Relaxed structures from a DFT study of a Si vacancy near the interface of Si4O5N2 on Si(001)

They can include metastable forms and reference structures, such as a clean host or a free molecule. Learned potentials proposed many of the starting structures, and made any amorphous part.

A periodic cell (H6N22O54Si153, charge +1, net moment 1 μB), relaxed in r2SCAN:
235
Lattice="11.5491 0 0 0 11.5491 0 -0.5436 -0.5228 28.8671" pbc="T T T"
O 0.577 11.229 0.106
O 10.843 7.331 0.193
O 3.348 11.028 0.268
Si 10.493 11.368 0.295
Si 4.962 11.117 0.489
Si 2.253 3.565 0.632
Si 9.293 3.76 0.573
Si 5.302 3.373 0.82
Si 4.676 7.984 0.774
Si 9.373 7.465 1.024
Si 2.363 7.643 1.105
Si 1.914 11.262 1.067
O 5.655 6.806 1.32
O 5.399 9.502 1.33
Si 9.624 1.583 1.681
Si 9.542 9.754 1.824
Si 5.601 1.262 1.982
Si 1.838 5.524 2.021
Si 1.908 1.775 2.157
Si 5.563 5.355 2.189
Si 9.333 5.468 2.234
Si 1.852 9.446 2.483
Si 7.715 0.102 2.654
Si 6.071 9.577 3.067
Si 11.372 1.809 3.346
Si 11.393 5.556 3.389
Si 3.65 5.491 3.548
Si 11.274 9.517 3.505
Si 3.803 1.604 3.557
Si 7.443 5.279 3.587
Si 3.759 9.467 3.889
Si 7.282 7.487 4.616
Si 11.345 -0.068 4.803
Si 11.377 3.675 4.811
Si 11.261 7.517 4.756
Si 7.561 0.782 4.904
Si 3.755 3.575 4.9
Si 7.521 3.322 5.044
Si 3.623 7.41 4.97
Si 3.659 11.424 5.093
Si 9.274 7.614 6.032
Si 5.691 -0.016 6.224
Si 9.427 0.037 6.175
Si 1.754 3.642 6.192
Si 1.618 7.528 6.19
Si 5.576 7.516 6.245
Si 1.654 -0.107 6.26
Si 5.606 3.669 6.345
Si 9.485 3.711 6.263
Si 9.368 9.553 7.435
Si 9.379 5.71 7.509
Si 1.679 9.477 7.53
Si 5.631 9.523 7.514
Si 1.718 1.781 7.629
Si 1.707 5.601 7.554
Si 5.601 5.629 7.638
Si 5.583 1.777 7.71
Si 9.51 1.83 7.677
Si 3.643 9.518 8.841
Si 3.636 5.643 8.945
Si 11.32 5.662 8.908
Si 7.521 9.513 8.907
Si 11.301 9.519 8.86
Si -0.149 1.79 9.031
Si 3.635 1.756 8.988
Si 7.542 1.779 8.988
Si 7.526 5.641 8.968
Si -0.194 7.621 10.248
Si 3.644 7.624 10.248
Si -0.183 -0.17 10.334
Si 3.634 -0.18 10.307
Si 7.515 -0.151 10.34
Si -0.191 3.734 10.312
Si 3.649 3.696 10.297
Si 7.517 3.702 10.308
Si 7.523 7.602 10.28
Si 5.579 3.705 11.644
Si 9.43 3.657 11.643
Si 1.728 7.595 11.645
Si 9.455 7.619 11.627
Si 5.57 7.675 11.606
Si 1.747 -0.182 11.712
Si 5.55 -0.155 11.673
Si 9.447 -0.152 11.7
Si 1.746 3.69 11.667
Si 9.475 5.632 12.854
Si 5.526 5.716 12.857
Si 5.55 1.769 13.022
Si 1.744 5.624 12.971
Si 1.729 1.762 13.065
Si 9.437 1.765 13.07
Si 1.796 9.465 13.105
Si 5.606 9.529 13.119
Si 9.444 9.496 13.086
Si 7.507 5.788 14.05
Si -0.22 5.453 14.261
Si 3.684 5.695 14.319
Si 7.469 1.729 14.388
Si 3.661 1.819 14.442
Si -0.161 9.42 14.413
Si -0.191 1.708 14.456
Si 3.71 9.461 14.543
Si 7.548 9.626 14.521
Si 7.323 3.865 15.289
Si -0.128 7.37 15.543
Si 7.521 7.554 15.603
Si 3.606 3.817 15.746
Si -0.185 -0.24 15.821
Si 3.732 -0.096 15.825
Si -0.263 3.617 15.84
Si 3.73 7.48 15.896
Si 7.618 -0.015 16.061
Si 9.066 3.859 16.749
Si 5.621 4.441 16.811
Si 9.483 7.089 16.78
Si 1.678 6.88 16.946
Si 1.746 0.165 17.039
Si 5.776 6.794 16.961
H 1.723 1.663 17.053
Si 1.704 4.37 17.076
Si 5.581 -0.05 17.321
N 9.294 5.429 17.405
Si 9.678 -0.047 17.483
O 8.306 2.759 17.78
O 1.356 7.841 18.247
O 5.364 10.097 18.213
N 5.659 1.33 18.442
O 6.042 3.939 18.354
N 9.778 7.629 18.42
O 10.25 1.117 18.524
O 6.286 6.959 18.516
O 9.459 10.23 18.471
Si 6.909 2.587 18.616
O 1.997 3.691 18.551
Si 9.719 5.997 18.941
Si 1.853 -0.07 19.376
O 11.153 5.433 19.448
Si 9.384 8.927 19.43
N 3.57 -0.12 19.627
O 3.413 8.651 19.565
Si 4.431 9.92 19.558
Si 1.805 8.362 19.704
Si 4.553 1.302 19.808
Si 7.148 7.031 19.889
Si 10.878 1.318 20.027
N 1.056 1.472 19.955
Si 1.939 3.019 20.032
N 7.801 8.637 20.026
O 7.422 2.29 20.115
N 8.501 5.892 20.112
N 1.19 9.979 20.077
N 3.497 2.506 20.583
O 1.361 7.084 20.693
O 7.563 -0.335 20.826
Si 0.461 5.675 20.813
O 10.368 9.019 20.772
O 5.411 9.678 20.821
O 10.595 -0.01 20.895
O 10.165 2.503 20.884
H 6.163 6.787 20.941
O 1.345 4.276 20.972
Si 7.014 9.713 21.081
Si 7.067 1.159 21.247
Si -0.113 10.194 21.185
N 5.385 1.144 21.363
Si 9.031 5.602 21.712
N 10.763 5.806 22.025
H 2.916 0.503 22.1
Si 3.892 1.596 22.086
O 8.621 4.125 22.225
Si 9.278 2.654 22.256
O 8.036 1.618 22.459
O 8.14 6.66 22.548
O 7.305 9.227 22.617
O 0.506 10.398 22.682
O 5.664 7.324 23.317
Si 7.244 7.758 23.298
O 10.229 2.455 23.546
O 3.948 2.03 23.663
Si 10.973 6.079 23.715
H 1.282 4.648 23.766
O 10.836 7.665 24.056
Si 0.99 10.886 24.174
H 7.078 4.359 24.311
N 0.86 5.374 24.33
O 3.214 7.99 24.276
O 2.506 -0.089 24.372
O 9.664 5.47 24.477
Si 4.704 7.422 24.611
O 0.068 0.559 24.692
Si 3.577 1.009 24.914
Si 10.473 1.669 24.933
N 7.855 7.685 24.904
N 0.87 9.448 25.096
N 7.124 4.901 25.164
O 4.606 5.956 25.339
Si 8.4 6.03 25.318
Si 10.9 8.706 25.297
O 9.781 9.87 25.271
O 4.912 0.223 25.403
O 9.154 0.892 25.469
Si 2.185 8.449 25.471
N 5.388 8.544 25.722
O 10.899 2.764 26.04
Si 1.339 5.516 25.98
Si 7.062 8.765 25.991
N 7.282 10.488 25.983
Si 5.738 5.087 26.141
Si 8.916 10.971 26.099
O 3.036 1.904 26.157
O 1.778 7.056 26.198
O 2.487 4.451 26.41
O 2.977 9.344 26.55
Si 5.94 -0.156 26.608
N 5.116 3.603 26.745
O 10.823 7.91 26.708
Si 3.419 3.258 26.998
N -0.005 5.255 27.048
N 8.849 6.104 26.962
Si 4.453 8.998 27.052
O 6.448 1.204 27.328
Si -0.382 3.604 27.386
Si 10.429 6.512 27.449
O 6.256 5.922 27.456
O 7.387 8.312 27.525
O 9.371 10.967 27.658
N 5.121 10.402 27.803
Si 6.123 2.709 27.874
Si 7.582 6.734 27.944
O 0.825 2.84 28.143
O 4.326 7.748 28.077
O 7.539 3.342 28.337
O 10.012 3.566 28.493
H 1.341 7.353 28.592
N 3.272 3.037 28.745

A periodic cell (H6N22O54Si153, charge +1, net moment 1 μB), relaxed in r2SCAN:
235
Lattice="11.5491 0 0 0 11.5491 0 -0.5436 -0.5228 28.8671" pbc="T T T"
O 0.455 11.324 0.104
O 3.189 11.353 0.097
O 10.869 7.169 0.177
Si 10.377 11.325 0.315
Si 4.806 11.377 0.432
Si 9.245 3.703 0.548
Si 2.215 3.573 0.629
Si 5.246 3.332 0.783
O 5.587 6.232 0.892
Si 4.916 7.704 0.88
Si 9.399 7.349 0.993
Si 1.827 11.362 1.004
Si 2.533 7.604 1.106
Si 9.429 1.503 1.669
Si 9.686 9.549 1.802
O 5.96 8.46 1.92
Si 5.372 1.456 2.024
Si 1.864 5.531 2.019
Si 1.758 1.821 2.178
Si 5.564 5.163 2.155
Si 9.368 5.384 2.238
Si 5.66 10.07 2.174
Si 1.899 9.474 2.356
Si 7.378 0.308 2.612
Si 11.221 1.779 3.34
Si 11.428 5.508 3.39
Si 3.688 5.531 3.533
Si 11.364 9.455 3.465
Si 3.633 1.734 3.591
Si 7.475 5.085 3.575
Si 3.809 9.678 3.702
Si 11.381 7.471 4.742
Si 11.344 3.639 4.821
Si 3.727 7.557 4.796
Si 11.323 11.431 4.763
Si 7.486 0.738 4.911
Si 3.705 3.662 4.941
Si 3.613 -0.048 5.066
Si 7.514 3.211 5.106
Si 7.504 6.91 5.086
Si 9.398 -0.034 6.125
Si 9.475 7.531 6.146
Si 1.753 7.551 6.134
Si 1.624 -0.107 6.242
Si 5.629 -0.006 6.229
Si 1.719 3.651 6.216
Si 5.586 7.546 6.222
Si 9.483 3.66 6.292
Si 5.583 3.647 6.356
Si 1.735 5.628 7.532
Si 1.695 9.478 7.507
Si 5.644 9.537 7.511
Si 9.382 9.53 7.457
Si 1.704 1.772 7.626
Si 5.609 5.616 7.628
Si 9.431 5.616 7.592
Si 5.558 1.765 7.731
Si 9.501 1.752 7.66
Si 3.647 9.506 8.833
Si 3.637 5.635 8.948
Si -0.164 5.652 8.945
Si 7.525 9.503 8.913
Si 11.326 9.504 8.859
Si 3.613 1.743 8.998
Si -0.159 1.759 9.026
Si 7.536 1.758 8.981
Si 7.526 5.643 8.978
Si 3.642 7.618 10.247
Si 7.517 -0.161 10.345
Si -0.179 3.705 10.313
Si 3.652 3.683 10.298
Si 7.514 3.685 10.301
Si -0.192 7.619 10.263
Si 7.517 7.599 10.291
Si -0.173 11.36 10.339
Si 3.635 11.353 10.309
Si 5.581 3.689 11.645
Si 9.431 3.655 11.635
Si 9.451 7.617 11.633
Si 5.563 7.665 11.612
Si 1.753 -0.199 11.718
Si 5.549 -0.168 11.675
Si 9.451 -0.162 11.699
Si 1.75 3.674 11.675
Si 1.73 7.584 11.654
Si 9.467 5.626 12.851
Si 5.518 5.702 12.854
Si 5.548 1.754 13.025
Si 1.734 5.611 12.974
Si 1.733 1.746 13.069
Si 9.437 1.759 13.063
Si 1.792 9.453 13.114
Si 5.6 9.519 13.124
Si 9.438 9.492 13.092
Si 7.499 5.778 14.048
Si -0.232 5.445 14.261
Si 3.676 5.682 14.318
Si 7.469 1.719 14.386
Si 3.661 1.807 14.447
Si -0.168 9.414 14.419
Si -0.195 1.702 14.453
Si 3.704 9.452 14.549
Si 7.541 9.62 14.525
Si 7.313 3.855 15.285
Si -0.142 7.362 15.544
Si 7.511 7.546 15.6
Si 3.595 3.808 15.748
Si -0.197 -0.243 15.822
Si 3.722 -0.106 15.83
Si -0.278 3.61 15.839
Si 3.719 7.47 15.893
Si 7.608 -0.021 16.064
Si 9.05 3.849 16.751
Si 5.61 4.436 16.805
Si 9.468 7.078 16.782
Si 1.666 6.874 16.943
Si 1.734 0.159 17.041
H 1.717 1.658 17.05
Si 5.764 6.789 16.956
Si 1.687 4.366 17.071
Si 5.568 -0.055 17.324
N 9.272 5.42 17.405
Si 9.666 -0.055 17.486
O 8.29 2.748 17.78
O 1.347 7.839 18.239
O 5.351 10.092 18.213
O 6.028 3.938 18.347
N 5.641 1.328 18.439
N 9.758 7.62 18.419
O 10.229 1.1 18.537
O 1.968 3.689 18.546
O 6.265 6.961 18.511
O 9.452 10.218 18.465
Si 6.891 2.585 18.616
Si 9.69 5.99 18.944
Si 1.834 -0.076 19.377
O 11.125 5.425 19.444
Si 9.369 8.919 19.43
N 3.551 -0.124 19.62
O 3.4 8.646 19.563
Si 4.415 9.917 19.558
Si 1.792 8.357 19.7
Si 4.53 1.301 19.802
Si 7.122 7.039 19.889
Si 10.858 1.302 20.041
N 1.034 1.465 19.954
Si 1.909 3.017 20.027
N 7.782 8.642 20.019
O 7.394 2.3 20.118
N 8.468 5.895 20.112
N 1.174 9.972 20.073
N 3.47 2.506 20.567
O 1.341 7.078 20.683
O 7.539 -0.323 20.812
Si 0.432 5.676 20.809
O 10.353 9.008 20.769
O 5.396 9.681 20.82
O 10.595 -0.021 20.925
O 10.135 2.49 20.88
H 6.127 6.803 20.935
O 1.309 4.27 20.967
Si 7 9.722 21.076
Si 7.037 1.165 21.247
Si -0.12 10.172 21.196
N 5.354 1.15 21.361
Si 8.995 5.613 21.717
N 10.728 5.83 22.013
H 2.892 0.498 22.085
Si 3.854 1.603 22.073
O 8.599 4.128 22.216
Si 9.249 2.653 22.252
O 8.002 1.624 22.461
O 8.084 6.666 22.542
O 7.306 9.245 22.609
O 0.512 10.329 22.692
O 5.622 7.403 23.346
Si 7.213 7.783 23.304
O 10.201 2.444 23.536
O 3.873 2.064 23.639
H 1.166 4.561 23.745
Si 10.948 6.088 23.703
O 10.842 7.665 24.09
Si 0.991 10.851 24.178
H 7.059 4.34 24.286
N 0.83 5.348 24.284
O 3.2 8.058 24.328
O 2.502 -0.107 24.374
O 9.625 5.479 24.438
O 0.051 0.53 24.637
Si 4.681 7.472 24.659
Si 3.559 1.02 24.889
Si 10.464 1.637 24.907
N 7.822 7.695 24.905
N 7.086 4.906 25.122
N 0.87 9.451 25.157
O 4.933 0.27 25.305
O 4.565 5.979 25.325
Si 8.365 6.032 25.293
Si 10.901 8.697 25.342
O 9.772 9.851 25.317
O 9.153 0.87 25.471
Si 2.172 8.434 25.545
N 5.363 8.551 25.814
Si 1.303 5.47 25.935
O 10.925 2.719 26.005
Si 7.044 8.775 26.011
N 7.248 10.495 25.951
Si 5.707 5.108 26.107
Si 8.88 10.958 26.106
O 3.04 1.885 26.16
O 1.728 7.006 26.166
O 2.454 4.415 26.355
Si 5.919 -0.106 26.549
N 5.082 3.638 26.744
O 10.824 7.886 26.745
O 2.945 9.209 26.719
N 8.841 6.087 26.927
Si 3.393 3.257 26.987
N -0.034 5.196 27.004
O 6.477 1.264 27.229
Si 4.471 9.038 27.175
Si -0.412 3.553 27.361
O 6.258 5.994 27.364
Si 10.425 6.456 27.422
O 7.448 8.335 27.532
O 9.253 10.946 27.685
Si 6.091 2.722 27.846
N 5.049 10.556 27.767
Si 7.591 6.74 27.912
O 0.792 2.825 28.147
O 4.528 7.909 28.324
O 7.466 3.405 28.364
O 9.95 3.449 28.433
H 1.554 7.239 28.566
N 3.224 3.052 28.728

A periodic cell (H6N22O54Si153), relaxed in r2SCAN:
235
Lattice="11.5491 0 0 0 11.5491 0 -0.5436 -0.5228 28.8671" pbc="T T T"
O 0.58 11.241 0.116
O 10.861 7.332 0.195
O 3.349 11.048 0.268
Si 10.494 11.383 0.322
Si 4.965 11.124 0.504
Si 2.253 3.564 0.641
Si 9.312 3.755 0.58
Si 5.297 3.372 0.835
Si 4.676 8.004 0.784
Si 9.396 7.495 1.04
Si 2.364 7.643 1.107
Si 1.917 11.268 1.076
O 5.652 6.816 1.317
O 5.385 9.524 1.318
Si 9.603 1.6 1.692
Si 9.508 9.779 1.847
Si 5.632 1.264 1.999
Si 1.841 5.524 2.027
Si 1.916 1.778 2.169
Si 5.566 5.366 2.19
Si 9.338 5.479 2.226
Si 1.839 9.441 2.482
Si 7.753 0.087 2.637
Si 6.048 9.635 3.096
Si 11.374 1.814 3.333
Si 11.393 5.559 3.394
Si 11.264 9.513 3.491
Si 3.817 1.591 3.553
Si 7.45 5.287 3.587
Si 3.653 5.487 3.555
Si 3.749 9.423 3.873
Si 7.27 7.5 4.598
Si 11.346 -0.069 4.787
Si 11.381 3.673 4.808
Si 11.254 7.521 4.76
Si 7.565 0.784 4.874
Si 3.759 3.563 4.897
Si 7.53 3.32 5.029
Si 3.599 7.397 4.988
Si 3.658 11.395 5.07
Si 9.259 7.604 6.025
Si 5.693 -0.028 6.199
Si 9.426 0.036 6.16
Si 1.757 3.636 6.19
Si 1.603 7.507 6.204
Si 5.572 7.503 6.236
Si 1.656 11.431 6.245
Si 5.613 3.663 6.337
Si 9.488 3.71 6.258
Si 9.367 9.55 7.422
Si 9.379 5.708 7.507
Si 1.678 9.47 7.524
Si 5.63 9.515 7.5
Si 1.719 1.769 7.618
Si 1.697 5.588 7.564
Si 5.597 5.621 7.633
Si 5.584 1.764 7.691
Si 9.511 1.824 7.666
Si 3.643 9.512 8.832
Si 3.634 5.633 8.942
Si 11.312 5.646 8.915
Si 7.52 9.507 8.896
Si 11.299 9.511 8.852
Si 3.638 1.747 8.976
Si -0.148 1.78 9.023
Si 7.541 1.77 8.976
Si 7.523 5.632 8.962
Si 3.643 7.618 10.241
Si 11.354 7.614 10.243
Si -0.184 -0.178 10.328
Si 3.633 -0.187 10.299
Si 7.514 -0.159 10.332
Si 3.647 3.685 10.291
Si 7.513 3.691 10.301
Si 11.353 3.721 10.313
Si 7.522 7.596 10.272
Si 9.425 3.644 11.641
Si 5.578 3.696 11.639
Si 1.728 7.589 11.64
Si 9.454 7.611 11.621
Si 5.57 7.668 11.6
Si 1.747 -0.189 11.706
Si 5.55 -0.162 11.666
Si 9.445 -0.16 11.694
Si 1.744 3.679 11.663
Si 9.473 5.623 12.848
Si 5.526 5.708 12.851
Si 5.549 1.76 13.019
Si 1.744 5.616 12.965
Si 1.727 1.754 13.063
Si 9.433 1.755 13.069
Si 1.795 9.459 13.101
Si 5.605 9.522 13.114
Si 9.442 9.489 13.082
Si 7.506 5.779 14.046
Si -0.221 5.447 14.255
Si 3.684 5.688 14.314
Si 7.466 1.721 14.387
Si 3.66 1.811 14.439
Si -0.161 9.414 14.409
Si -0.193 1.7 14.453
Si 3.709 9.455 14.54
Si 7.547 9.619 14.518
Si 7.323 3.858 15.288
Si -0.129 7.364 15.54
Si 7.521 7.547 15.6
Si 3.606 3.811 15.744
Si -0.188 -0.247 15.82
Si 3.732 -0.102 15.823
Si -0.265 3.611 15.837
Si 3.73 7.474 15.892
Si 7.616 -0.022 16.06
Si 9.066 3.854 16.747
Si 5.62 4.435 16.807
Si 9.483 7.083 16.779
Si 1.679 6.874 16.941
Si 1.746 0.16 17.036
Si 5.776 6.788 16.959
H 1.723 1.658 17.055
Si 1.703 4.364 17.072
Si 5.58 -0.056 17.318
N 9.293 5.424 17.408
Si 9.677 -0.052 17.481
O 8.306 2.755 17.782
O 1.359 7.835 18.245
O 5.363 10.093 18.215
N 5.657 1.325 18.442
O 6.039 3.934 18.354
N 9.778 7.625 18.421
O 10.248 1.112 18.526
O 6.286 6.955 18.516
O 9.462 10.227 18.474
Si 6.907 2.583 18.614
O 1.995 3.689 18.551
Si 9.717 5.993 18.942
Si 1.852 -0.074 19.372
Si 9.385 8.923 19.43
O 11.151 5.429 19.451
N 3.568 -0.123 19.629
O 3.413 8.648 19.568
Si 4.43 9.917 19.559
Si 1.805 8.358 19.702
Si 4.552 1.299 19.807
Si 7.148 7.029 19.889
Si 10.876 1.314 20.027
N 1.055 1.469 19.955
Si 1.938 3.017 20.031
N 7.801 8.635 20.025
O 7.42 2.289 20.114
N 8.5 5.89 20.115
N 1.188 9.975 20.073
N 3.496 2.503 20.581
O 1.361 7.081 20.692
O 7.562 -0.336 20.824
Si 0.459 5.673 20.815
O 10.369 9.016 20.773
O 5.412 9.677 20.821
O 10.595 -0.014 20.896
O 10.164 2.499 20.885
H 6.161 6.787 20.94
O 1.343 4.272 20.972
Si 7.015 9.711 21.082
Si 7.066 1.158 21.245
Si -0.11 10.191 21.186
N 5.384 1.142 21.361
Si 9.032 5.605 21.717
N 10.763 5.809 22.027
H 2.918 0.501 22.099
Si 3.892 1.594 22.087
O 8.622 4.126 22.224
Si 9.278 2.653 22.259
O 8.034 1.619 22.458
O 8.139 6.666 22.545
O 7.309 9.23 22.616
O 0.517 10.401 22.678
O 5.668 7.33 23.322
Si 7.248 7.763 23.305
O 10.227 2.454 23.548
O 3.951 2.032 23.661
Si 10.975 6.088 23.719
H 1.261 4.634 23.771
O 10.839 7.674 24.055
Si 0.998 10.889 24.174
H 7.083 4.366 24.322
N 0.864 5.382 24.325
O 3.224 7.997 24.275
O 2.513 -0.083 24.37
O 9.662 5.479 24.473
Si 4.712 7.429 24.622
O 0.074 0.563 24.682
Si 3.586 1.014 24.92
Si 10.481 1.673 24.939
N 7.86 7.695 24.907
N 0.877 9.451 25.092
N 7.13 4.911 25.173
O 4.615 5.963 25.346
Si 8.405 6.039 25.329
Si 10.906 8.713 25.302
O 9.789 9.878 25.28
O 4.921 0.228 25.4
O 9.165 0.895 25.479
Si 2.194 8.455 25.472
N 5.394 8.553 25.728
O 10.919 2.772 26.032
Si 1.347 5.52 25.978
Si 7.067 8.774 26
N 7.289 10.497 25.988
Si 8.923 10.975 26.12
O 3.044 1.912 26.157
Si 5.746 5.095 26.157
O 1.788 7.06 26.189
O 2.493 4.451 26.399
O 2.983 9.352 26.547
Si 5.943 -0.149 26.618
O 10.838 7.911 26.706
N 5.122 3.612 26.755
Si 3.426 3.265 27.007
N 0.005 5.26 27.041
N 8.859 6.117 26.965
Si 4.458 9.006 27.063
O 6.449 1.215 27.327
Si -0.375 3.611 27.387
O 6.271 5.934 27.462
Si 10.441 6.516 27.457
O 7.396 8.319 27.529
O 9.378 10.969 27.671
N 5.122 10.413 27.806
Si 6.125 2.715 27.895
Si 7.597 6.744 27.962
O 0.823 2.842 28.149
O 4.324 7.752 28.078
O 7.541 3.345 28.353
O 10.002 3.596 28.467
H 1.351 7.334 28.588
N 3.271 3.044 28.745

A periodic cell (H6N22O54Si153, charge -2), relaxed in r2SCAN:
235
Lattice="11.5491 0 0 0 11.5491 0 -0.5436 -0.5228 28.8671" pbc="T T T"
O 0.481 11.364 0.08
O 3.211 11.418 0.115
O 10.891 7.36 0.178
Si 10.402 11.418 0.348
Si 4.828 11.407 0.503
Si 2.223 3.567 0.694
Si 9.248 3.779 0.652
O 5.293 6.139 0.708
Si 4.735 7.655 0.746
Si 5.277 3.274 0.907
Si 9.436 7.519 1.035
Si 1.837 11.39 1.011
Si 2.398 7.612 1.072
Si 9.452 1.566 1.758
O 5.826 8.324 1.774
Si 9.49 9.748 1.85
Si 1.827 5.545 2.048
Si 5.562 5.27 2.114
Si 5.625 9.938 2.131
Si 5.587 1.393 2.152
Si 1.788 1.812 2.239
Si 9.327 5.561 2.255
Si 1.835 9.48 2.335
Si 7.61 11.313 2.56
Si 11.247 1.801 3.37
Si 11.387 5.569 3.411
Si 11.298 9.488 3.424
Si 3.68 5.556 3.529
Si 3.717 1.712 3.573
Si 7.406 5.794 3.553
Si 3.768 9.617 3.65
Si 7.469 3.721 4.686
Si 11.317 3.677 4.816
Si 11.329 7.533 4.77
Si 3.732 7.558 4.838
Si 7.518 10.573 4.806
Si 11.321 11.416 4.772
Si 3.71 3.659 4.909
Si 7.493 7.939 4.866
Si 3.635 11.444 5.023
Si 9.346 3.712 6.13
Si 1.734 7.555 6.131
Si 9.388 11.298 6.125
Si 1.716 3.664 6.18
Si 5.67 3.69 6.2
Si 9.423 7.538 6.187
Si 5.665 11.308 6.174
Si 1.648 11.418 6.218
Si 5.616 7.55 6.252
Si 5.653 1.72 7.504
Si 9.389 1.732 7.461
Si 1.728 5.625 7.526
Si 9.428 5.601 7.545
Si 1.699 9.469 7.525
Si 1.707 1.767 7.573
Si 5.603 5.599 7.577
Si 9.485 9.449 7.576
Si 5.551 9.457 7.618
Si 3.691 1.724 8.854
Si 7.524 1.73 8.907
Si 11.317 1.742 8.881
Si 3.656 5.626 8.918
Si 7.522 5.618 8.935
Si 11.359 5.628 8.919
Si -0.166 9.47 8.945
Si 3.6 9.479 8.915
Si 7.525 9.468 8.915
Si 3.671 3.644 10.224
Si -0.191 3.66 10.246
Si 7.512 3.658 10.247
Si -0.177 -0.155 10.308
Si 3.638 -0.16 10.28
Si 7.514 -0.173 10.311
Si -0.163 7.564 10.293
Si 3.621 7.573 10.278
Si 7.519 7.561 10.283
Si 1.754 3.622 11.604
Si 9.43 3.626 11.592
Si 5.584 3.666 11.603
Si 5.566 7.641 11.607
Si 9.456 7.589 11.627
Si 1.753 -0.163 11.693
Si 5.553 -0.17 11.653
Si 9.448 -0.165 11.675
Si 1.734 7.541 11.693
Si 9.474 5.591 12.833
Si 5.528 5.672 12.839
Si 5.553 1.749 13.01
Si 9.436 1.751 13.049
Si 1.745 5.548 12.957
Si 1.735 1.751 13.068
Si 1.794 9.462 13.087
Si 5.602 9.512 13.104
Si 9.442 9.483 13.07
Si 7.508 5.754 14.036
Si -0.224 5.418 14.249
Si 3.687 5.648 14.306
Si -0.196 1.7 14.445
Si 7.471 1.717 14.378
Si 3.668 1.804 14.44
Si -0.163 9.412 14.403
Si 3.706 9.452 14.531
Si 7.546 9.613 14.509
Si 7.323 3.847 15.295
Si -0.13 7.35 15.525
Si 7.524 7.534 15.584
Si -0.193 -0.247 15.818
Si 3.731 -0.108 15.825
Si -0.274 3.601 15.843
Si 3.609 3.794 15.758
Si 3.726 7.459 15.869
Si 7.613 -0.024 16.057
Si 9.062 3.853 16.757
Si 5.618 4.433 16.811
Si 9.482 7.078 16.776
Si 5.777 6.786 16.947
Si 1.678 6.872 16.933
Si 1.742 0.16 17.035
H 1.723 1.659 17.061
Si 1.696 4.362 17.068
Si 5.576 -0.049 17.32
N 9.282 5.424 17.42
Si 9.674 -0.044 17.481
O 8.301 2.758 17.799
O 1.364 7.837 18.24
O 5.355 10.102 18.223
O 6.036 3.944 18.364
N 9.769 7.632 18.421
O 10.238 1.118 18.536
N 5.651 1.331 18.451
O 6.284 6.97 18.507
O 9.467 10.235 18.478
Si 6.899 2.591 18.623
O 1.975 3.7 18.558
Si 9.699 6.003 18.952
Si 1.84 -0.065 19.373
Si 9.382 8.932 19.432
O 11.13 5.438 19.467
N 3.557 -0.113 19.635
O 3.404 8.659 19.577
Si 4.421 9.93 19.564
Si 1.794 8.364 19.7
Si 4.54 1.31 19.814
Si 7.134 7.053 19.889
Si 10.862 1.32 20.039
N 1.041 1.477 19.962
Si 1.918 3.028 20.035
N 7.793 8.658 20.023
O 7.405 2.309 20.127
N 8.483 5.916 20.127
N 1.178 9.982 20.075
N 3.479 2.517 20.578
O 1.347 7.09 20.691
O 7.547 -0.311 20.828
Si 0.436 5.687 20.832
O 10.364 9.024 20.778
O 5.404 9.693 20.824
O 10.585 -0.01 20.905
O 10.152 2.504 20.899
H 6.134 6.821 20.931
O 1.32 4.282 20.979
Si 7.008 9.731 21.086
Si -0.113 10.199 21.201
Si 7.052 1.18 21.26
N 5.368 1.167 21.373
Si 9.005 5.638 21.739
N 10.742 5.84 22.041
H 2.913 0.513 22.102
Si 3.87 1.622 22.093
O 8.606 4.147 22.22
Si 9.268 2.678 22.276
O 8.024 1.64 22.469
O 8.085 6.694 22.545
O 7.305 9.256 22.615
O 0.522 10.42 22.686
Si 7.214 7.799 23.33
O 5.626 7.409 23.36
O 3.892 2.101 23.647
O 10.214 2.497 23.565
Si 10.953 6.124 23.74
H 1.147 4.581 23.825
O 10.835 7.715 24.057
Si 0.994 10.922 24.193
N 0.833 5.393 24.34
O 3.206 8.066 24.318
O 2.501 -0.031 24.385
H 7.069 4.36 24.36
O 9.615 5.529 24.457
O 0.057 0.599 24.666
Si 4.689 7.496 24.685
Si 3.568 1.083 24.93
N 7.824 7.737 24.922
Si 10.464 1.702 24.959
N 0.866 9.492 25.114
N 7.094 4.947 25.181
O 4.933 0.324 25.341
Si 8.368 6.078 25.346
Si 10.893 8.752 25.316
O 9.771 9.913 25.301
O 4.586 6.013 25.367
O 9.147 0.919 25.465
Si 2.176 8.489 25.526
N 5.359 8.614 25.799
Si 1.319 5.525 26.005
Si 7.036 8.831 26.024
N 7.251 10.551 25.96
O 10.896 2.786 26.064
Si 8.884 11.012 26.132
O 3.04 1.971 26.17
Si 5.718 5.144 26.186
O 1.751 7.07 26.18
O 2.472 4.479 26.443
Si 5.923 -0.057 26.598
O 2.946 9.353 26.631
O 10.838 7.931 26.7
N 5.093 3.683 26.825
N -0.03 5.26 27.049
N 8.855 6.159 26.964
Si 3.406 3.301 27.084
Si 4.444 9.11 27.161
O 6.485 1.315 27.252
Si -0.414 3.617 27.439
O 6.285 6.061 27.404
Si 10.438 6.538 27.456
O 7.441 8.399 27.537
O 9.284 11.019 27.688
N 5.06 10.585 27.793
Si 6.097 2.752 27.947
Si 7.611 6.817 27.972
O 0.804 2.872 28.18
O 4.384 7.894 28.202
O 7.487 3.436 28.416
O 9.954 3.562 28.511
H 1.385 7.243 28.545
N 3.244 3.011 28.802
